Relaxed surfaces of Ho2Nb3Si4 (Pnma)

Miller indices refer to the conventional cell with roughly a = 6.9 Å, b = 13.3 Å, c = 7.0 Å. A slab's termination, or an adsorbate's site, needn't be the most stable one. Unless it was free, the lattice is the bulk crystal's, which may come from another functional.

A (010) slab (8 Ho, 12 Nb and 16 Si atoms), relaxed in r2SCAN:
36
Lattice="6.8418 0 0 0 7.0551 0 0 0 27.5967" pbc="T T F"
Si 5.832 3.812 7.745
Si 2.411 6.77 7.745
Ho 0.063 1.188 8.372
Ho 3.484 2.339 8.372
Nb 1.074 4.827 8.809
Nb 4.495 5.756 8.809
Si 4.838 0.89 10.425
Si 1.417 2.638 10.425
Nb 5.74 3.596 10.507
Si 3.141 4.368 10.452
Si 6.562 6.215 10.452
Nb 2.319 6.987 10.507
Nb 1.11 4.786 12.109
Nb 4.531 5.797 12.109
Ho 0.034 1.217 12.502
Ho 3.455 2.311 12.502
Si 5.739 3.781 13.261
Si 2.318 6.802 13.261
Si 4.524 0.253 14.336
Si 1.103 3.274 14.336
Ho 3.387 4.744 15.095
Ho 6.808 5.838 15.095
Nb 2.311 1.258 15.488
Nb 5.732 2.27 15.488
Nb 4.523 0.068 17.09
Si 0.28 0.84 17.145
Si 3.701 2.687 17.145
Nb 1.102 3.459 17.09
Si 5.425 4.417 17.172
Si 2.004 6.165 17.172
Nb 2.347 1.299 18.787
Nb 5.768 2.228 18.787
Ho 3.357 4.716 19.225
Ho 6.778 5.867 19.225
Si 4.431 0.285 19.852
Si 1.01 3.243 19.852

A (101) slab (24 Ho, 36 Nb and 48 Si atoms), relaxed in r2SCAN:
108
Lattice="9.8278 0 0 0 13.3396 0 0 0 30.8708" pbc="T T F"
Si 8.827 10.005 7.782
Si 5.158 10.005 8.823
Ho 0.785 7.975 8.853
Si 2.792 10.005 8.881
Ho 0.785 12.035 8.853
Ho 5.574 1.274 9.046
Ho 5.574 5.396 9.046
Nb 7.187 8.475 9.047
Nb 7.187 11.534 9.047
Si 2.858 0.668 9.563
Si 2.858 6.002 9.563
Si 8.305 0.567 9.668
Si 8.305 6.103 9.668
Nb 3.047 3.335 9.787
Nb 8.21 3.335 9.887
Si 9.028 10.005 10.171
Nb 4.023 8.3 10.446
Nb 4.023 11.709 10.446
Nb 0.671 1.725 10.597
Nb 0.671 4.945 10.597
Si 5.665 3.335 10.901
Si 6.309 7.184 11.138
Si 6.309 12.825 11.138
Nb 1.664 10.005 11.342
Nb 6.516 10.005 11.274
Si 1.782 7.203 11.492
Si 1.782 12.806 11.492
Ho 8.96 7.91 12.092
Ho 8.96 12.099 12.092
Ho 4.01 1.29 12.176
Nb 7.394 1.684 12.155
Si 2.057 3.335 12.205
Nb 7.394 4.986 12.155
Ho 4.01 5.379 12.176
Si 9.38 3.335 12.285
Si 4.11 10.005 12.509
Si 5.729 3.335 13.39
Si 0.421 10.005 13.742
Ho 5.805 7.965 13.796
Nb 2.417 8.355 13.755
Si 7.804 10.005 13.79
Nb 2.417 11.654 13.755
Ho 5.805 12.045 13.796
Ho 0.844 1.276 13.87
Ho 0.844 5.394 13.87
Si 8.014 0.552 14.461
Si 8.014 6.118 14.461
Nb 8.153 3.335 14.628
Nb 3.348 3.335 14.714
Si 3.488 0.541 14.824
Si 3.488 6.129 14.824
Si 4.15 10.005 15.012
Nb 5.774 1.681 15.39
Nb 5.774 4.988 15.39
Nb 9.118 8.351 15.481
Nb 9.118 11.658 15.481
Si 0.915 3.335 15.859
Si 1.577 7.21 16.047
Si 1.577 12.799 16.047
Nb 1.717 10.005 16.156
Nb 6.739 10.005 16.243
Si 6.878 7.222 16.41
Si 6.878 12.787 16.41
Ho 4.22 7.946 17.001
Ho 4.22 12.064 17.001
Ho 9.088 1.295 17.075
Nb 2.648 1.686 17.116
Si 4.644 3.335 17.128
Si 7.089 3.335 17.081
Nb 2.648 4.984 17.116
Ho 9.088 5.375 17.075
Si 9.163 10.005 17.481
Si 0.954 3.335 18.362
Si 5.513 10.005 18.585
Ho 1.054 7.96 18.694
Nb 7.499 8.354 18.716
Si 3.008 10.005 18.666
Nb 7.499 11.655 18.716
Ho 1.054 12.049 18.694
Ho 5.932 1.241 18.779
Ho 5.932 5.429 18.779
Si 3.282 0.533 19.379
Si 3.282 6.136 19.379
Nb 3.401 3.335 19.528
Nb 8.376 3.335 19.597
Si 8.584 0.515 19.733
Si 8.584 6.155 19.733
Si 9.228 10.005 19.969
Nb 4.393 8.395 20.274
Nb 4.393 11.615 20.274
Nb 1.042 1.63 20.425
Nb 1.042 5.04 20.425
Si 5.864 3.335 20.7
Nb 6.682 10.005 20.984
Nb 2.018 10.005 21.084
Si 6.587 7.237 21.203
Si 6.587 12.772 21.203
Si 2.206 7.338 21.308
Si 2.206 12.672 21.308
Nb 7.705 1.805 21.823
Nb 7.705 4.865 21.823
Ho 9.318 7.944 21.825
Ho 9.318 12.065 21.825
Ho 4.28 1.305 22.018
Si 2.273 3.335 21.99
Si 9.734 3.335 22.048
Ho 4.28 5.365 22.018
Si 6.065 3.335 23.089

A (011) slab (16 Ho, 24 Nb and 32 Si atoms), relaxed in r2SCAN:
72
Lattice="6.8418 0 0 0 15.0904 0 0 0 26.8737" pbc="T T F"
Ho 0.01 4.276 7.735
Ho 3.411 11.822 7.735
Si 4.486 2.34 7.808
Si 5.777 9.886 7.808
Si 1.351 6.794 8.029
Si 2.07 14.339 8.029
Ho 3.442 4.866 8.619
Ho 6.821 12.411 8.619
Nb 5.744 7.282 8.852
Nb 4.519 14.827 8.852
Nb 2.397 1.684 9.153
Nb 1.024 9.229 9.153
Si 0.297 0.064 9.412
Si 3.124 7.609 9.412
Nb 5.772 2.176 10.019
Nb 4.49 9.721 10.019
Si 5.746 4.901 10.245
Si 4.516 12.446 10.245
Si 1.141 3.673 10.287
Si 2.279 11.218 10.287
Nb 1.14 6.323 10.683
Nb 2.281 13.868 10.683
Si 3.731 0.873 11.158
Si 6.532 8.419 11.158
Nb 4.496 6.797 11.536
Nb 5.767 14.342 11.536
Nb 1.123 1.279 11.814
Nb 2.298 8.824 11.814
Ho 3.41 3.674 11.975
Ho 0.011 11.219 11.975
Si 5.453 1.712 12.68
Si 4.81 9.258 12.68
Ho 6.825 4.196 12.938
Ho 3.438 11.742 12.938
Si 2.308 6.247 12.985
Si 1.113 13.792 12.985
Ho 3.404 0.05 13.936
Si 4.533 5.545 13.889
Ho 0.017 7.596 13.936
Si 5.729 13.09 13.889
Si 2.032 2.534 14.194
Si 1.389 10.08 14.194
Ho 6.831 0.573 14.899
Ho 3.432 8.118 14.899
Nb 4.544 2.968 15.059
Nb 5.719 10.513 15.059
Nb 2.346 4.995 15.337
Nb 1.075 12.541 15.337
Si 0.31 3.373 15.715
Si 3.111 10.919 15.715
Nb 5.702 5.469 16.191
Nb 4.561 13.014 16.191
Si 4.562 0.574 16.586
Si 1.095 6.891 16.629
Si 5.7 8.119 16.586
Si 2.326 14.436 16.629
Nb 2.351 2.071 16.855
Nb 1.07 9.616 16.855
Si 3.718 4.183 17.461
Si 6.545 11.728 17.461
Nb 5.818 2.563 17.721
Nb 4.445 10.108 17.721
Nb 1.098 4.51 18.022
Nb 2.323 12.055 18.022
Ho 3.4 6.926 18.254
Ho 0.021 14.471 18.254
Si 5.491 4.998 18.845
Si 4.772 12.543 18.845
Si 1.065 1.906 19.066
Ho 6.832 7.516 19.139
Si 2.356 9.452 19.066
Ho 3.431 15.061 19.139

A (120) slab (24 Ho, 36 Nb and 48 Si atoms), relaxed in r2SCAN:
108
Lattice="7.0551 0 0 0 19.1099 0 0 0 29.281" pbc="T T F"
Si 0.869 2.264 7.549
Si 0.342 6.236 8.012
Nb 2.1 4.395 8.103
Nb 1.213 18.811 8.128
Nb 3.344 1.793 8.366
Ho 2.28 8.185 8.449
Ho 4.712 17.775 8.404
Si 2.481 11.087 8.502
Si 0.257 16.51 8.614
Si 6.121 1.172 8.728
Ho 5.835 4.049 8.842
Si 3.83 14.778 8.82
Ho 1.233 13.585 8.896
Nb 6.955 10.534 9.191
Si 3.751 6.008 9.504
Nb 5.849 7.621 9.498
Si 4.406 9.82 9.501
Nb 4.645 12.403 9.466
Si 2.716 19.063 10.106
Nb 1.226 2.124 10.233
Nb 2.305 16.429 10.248
Si 3.296 3.724 10.304
Nb 0.062 18.482 10.617
Si 0.863 8.696 10.82
Ho 5.85 15.372 10.773
Ho 1.197 5.746 10.86
Si 6.772 12.443 11.024
Si 3.243 14.028 11.032
Ho 4.767 1.583 11.313
Si 4.423 17.803 11.269
Ho 2.321 11.097 11.37
Nb 3.593 8.015 11.452
Nb 5.783 10.042 11.788
Si 6.781 3.613 11.897
Nb 4.775 5.281 11.864
Si 6.205 7.433 12.072
Si 0.868 16.585 12.427
Si 0.264 1.277 12.636
Nb 1.218 13.967 12.662
Nb 2.285 18.729 12.67
Nb 3.466 15.991 13.019
Ho 4.739 12.921 13.138
Ho 2.308 3.326 13.212
Si 2.663 6.232 13.252
Si 0.242 11.586 13.399
Si 3.78 9.963 13.483
Si 6.17 15.345 13.648
Ho 1.215 8.636 13.74
Ho 5.85 18.239 13.697
Nb 6.994 5.575 13.888
Nb 5.806 2.821 14.247
Nb 4.778 7.586 14.223
Si 3.779 1.171 14.257
Si 4.392 4.977 14.468
Si 2.663 14.133 14.813
Nb 1.249 16.288 15.034
Si 3.276 17.939 15.024
Nb 2.277 11.524 15.058
Nb 0.061 13.535 15.393
Ho 5.84 10.474 15.541
Ho 1.205 0.871 15.584
Si 0.885 3.765 15.633
Si 3.275 9.147 15.798
Si 6.813 7.524 15.882
Si 4.392 12.877 16.029
Ho 2.316 6.189 16.143
Ho 4.747 15.784 16.069
Nb 3.589 3.119 16.262
Nb 4.77 0.38 16.611
Nb 5.837 5.143 16.619
Si 6.791 17.833 16.645
Si 6.188 2.524 16.854
Si 0.85 11.677 17.209
Nb 2.28 13.829 17.417
Si 0.274 15.496 17.384
Nb 1.272 9.068 17.493
Nb 3.462 11.094 17.829
Ho 4.734 8.013 17.911
Si 2.632 1.307 18.012
Ho 2.289 17.527 17.968
Si 3.812 5.082 18.249
Si 0.283 6.667 18.257
Ho 5.858 13.364 18.421
Ho 1.206 3.738 18.508
Si 6.192 10.413 18.461
Nb 6.993 0.628 18.664
Nb 4.75 2.68 19.033
Si 3.759 15.385 18.977
Nb 5.829 16.985 19.048
Si 4.339 0.047 19.175
Nb 2.41 6.707 19.816
Si 2.649 9.29 19.78
Nb 1.206 11.489 19.783
Si 3.304 13.102 19.777
Nb 0.1 8.576 20.09
Ho 5.822 5.524 20.385
Ho 1.22 15.061 20.439
Si 3.225 4.332 20.461
Si 0.934 17.937 20.553
Si 6.798 2.599 20.667
Si 4.574 8.023 20.78
Ho 4.775 10.924 20.832
Ho 2.343 1.335 20.877
Nb 3.711 17.317 20.915
Nb 5.842 0.299 21.153
Nb 4.955 14.715 21.178
Si 6.713 12.874 21.269
Si 6.186 16.846 21.732
